Relaxed structures: Fm-3m Ag(100) on Pa-3 RuS2(100)

4 cells of Ag(100) on 1 of RuS2(100), with [01-1] along [010]; the film is strained by −2.7% and −2.7% in the plane and +3.6% along its normal. The learned potential PET-MAD placed the film on the substrate, for up to three pairs of terminations. DFT then relaxed up to 6 Å on each side of the interface, with the rest of the substrate held and the rest of the film rigid, and the same atoms of each slab alone.

The interface (24 Ag, 16 Ru and 32 S atoms), relaxed in r2SCAN+rVV10:
72
Lattice="5.6178 0 0 0 5.6178 0 0 0 48" pbc="T T F"
S 4.988 0.564 7.25
S 3.441 3.375 7.255
Ru 5.586 2.696 7.952
Ru 2.845 5.503 7.954
S 2.179 2.099 8.457
S 0.631 4.908 8.459
S 4.995 2.156 10.022
S 3.435 4.965 10.025
Ru 2.824 2.804 10.665
Ru 5.607 5.613 10.665
S 2.17 0.631 11.306
S 0.641 3.44 11.305
S 4.989 0.629 12.849
S 3.438 3.438 12.849
Ru 2.809 0 13.477
Ru 0 2.809 13.477
S 2.18 2.18 14.106
S 0.629 4.989 14.106
S 4.989 2.18 15.657
S 3.438 4.989 15.657
Ru 0 0 16.286
Ru 2.809 2.809 16.286
S 2.18 0.629 16.915
S 0.629 3.438 16.915
S 4.989 0.629 18.466
S 3.438 3.438 18.466
Ru 2.809 0 19.095
Ru 0 2.809 19.095
S 2.18 2.18 19.724
S 0.629 4.989 19.724
S 4.989 2.18 21.275
S 3.438 4.989 21.275
Ru 0 0 21.904
Ru 2.809 2.809 21.904
S 2.18 0.629 22.533
S 0.629 3.438 22.533
S 4.983 0.632 24.076
S 3.444 3.442 24.076
Ru 0.001 2.804 24.714
Ru 2.809 5.613 24.714
S 2.178 2.176 25.349
S 0.632 4.984 25.349
S 4.965 2.134 26.898
S 3.464 4.942 26.897
Ru 2.79 2.763 27.473
Ru 0.023 5.572 27.473
S 2.154 0.619 28.079
S 0.66 3.428 28.078
Ag 0.048 1.622 30.156
Ag 2.794 4.426 30.152
Ag 2.924 1.663 30.277
Ag 5.536 4.477 30.281
Ag 1.423 0.242 32.315
Ag 4.236 0.242 32.332
Ag 1.421 3.051 32.314
Ag 4.225 3.05 32.332
Ag 0.019 1.649 34.44
Ag 2.826 1.646 34.424
Ag 0.019 4.454 34.423
Ag 2.826 4.458 34.44
Ag 1.423 0.243 36.551
Ag 4.232 0.243 36.551
Ag 1.423 3.052 36.551
Ag 4.232 3.052 36.551
Ag 0.013 1.642 38.671
Ag 2.822 1.642 38.671
Ag 0.013 4.451 38.671
Ag 2.822 4.451 38.671
Ag 1.417 0.239 40.759
Ag 4.226 0.239 40.759
Ag 1.417 3.048 40.759
Ag 4.226 3.048 40.759

The slab of Pa-3 RuS2(100) alone (16 Ru and 32 S atoms), relaxed in r2SCAN+rVV10:
48
Lattice="5.6178 0 0 0 5.6178 0 0 0 34.56" pbc="T T F"
S 4.988 0.564 6.837
S 3.441 3.375 6.842
Ru 5.586 2.696 7.539
Ru 2.845 5.503 7.541
S 2.179 2.099 8.044
S 0.631 4.908 8.046
S 4.995 2.156 9.609
S 3.435 4.965 9.612
Ru 2.824 2.804 10.252
Ru 5.607 5.613 10.252
S 2.17 0.631 10.893
S 0.641 3.44 10.891
S 4.989 0.629 12.435
S 3.438 3.438 12.435
Ru 2.809 0 13.064
Ru 0 2.809 13.064
S 2.18 2.18 13.693
S 0.629 4.989 13.693
S 4.989 2.18 15.244
S 3.438 4.989 15.244
Ru 0 0 15.873
Ru 2.809 2.809 15.873
S 2.18 0.629 16.502
S 0.629 3.438 16.502
S 4.989 0.629 18.053
S 3.438 3.438 18.053
Ru 2.809 0 18.682
Ru 0 2.809 18.682
S 2.18 2.18 19.311
S 0.629 4.989 19.311
S 4.989 2.18 20.862
S 3.438 4.989 20.862
Ru 0 0 21.491
Ru 2.809 2.809 21.491
S 2.18 0.629 22.12
S 0.629 3.438 22.12
S 4.982 0.624 23.659
S 3.444 3.432 23.659
Ru 5.614 2.798 24.3
Ru 2.812 5.606 24.3
S 2.175 2.159 24.942
S 0.634 4.968 24.942
S 4.988 2.11 26.497
S 3.436 4.918 26.498
Ru 2.769 2.701 27.007
Ru 0.036 5.51 27.005
S 2.175 0.591 27.702
S 0.63 3.4 27.703

The strained slab of Fm-3m Ag(100) alone (24 Ag atoms), relaxed in r2SCAN+rVV10:
24
Lattice="5.6178 0 0 0 5.6178 0 0 0 24" pbc="T T F"
Ag 0.021 1.659 6.735
Ag 2.83 1.659 6.735
Ag 0.021 4.468 6.735
Ag 2.83 4.468 6.735
Ag 1.426 0.254 8.823
Ag 4.235 0.254 8.823
Ag 1.426 3.063 8.823
Ag 4.235 3.063 8.823
Ag 0.023 1.659 10.943
Ag 2.832 1.659 10.943
Ag 0.023 4.468 10.943
Ag 2.832 4.468 10.943
Ag 1.429 0.255 13.057
Ag 4.238 0.255 13.057
Ag 1.429 3.064 13.057
Ag 4.238 3.064 13.057
Ag 0.019 1.654 15.177
Ag 2.828 1.654 15.177
Ag 0.019 4.463 15.177
Ag 2.828 4.463 15.177
Ag 1.423 0.251 17.265
Ag 4.231 0.251 17.265
Ag 1.423 3.06 17.265
Ag 4.231 3.06 17.265
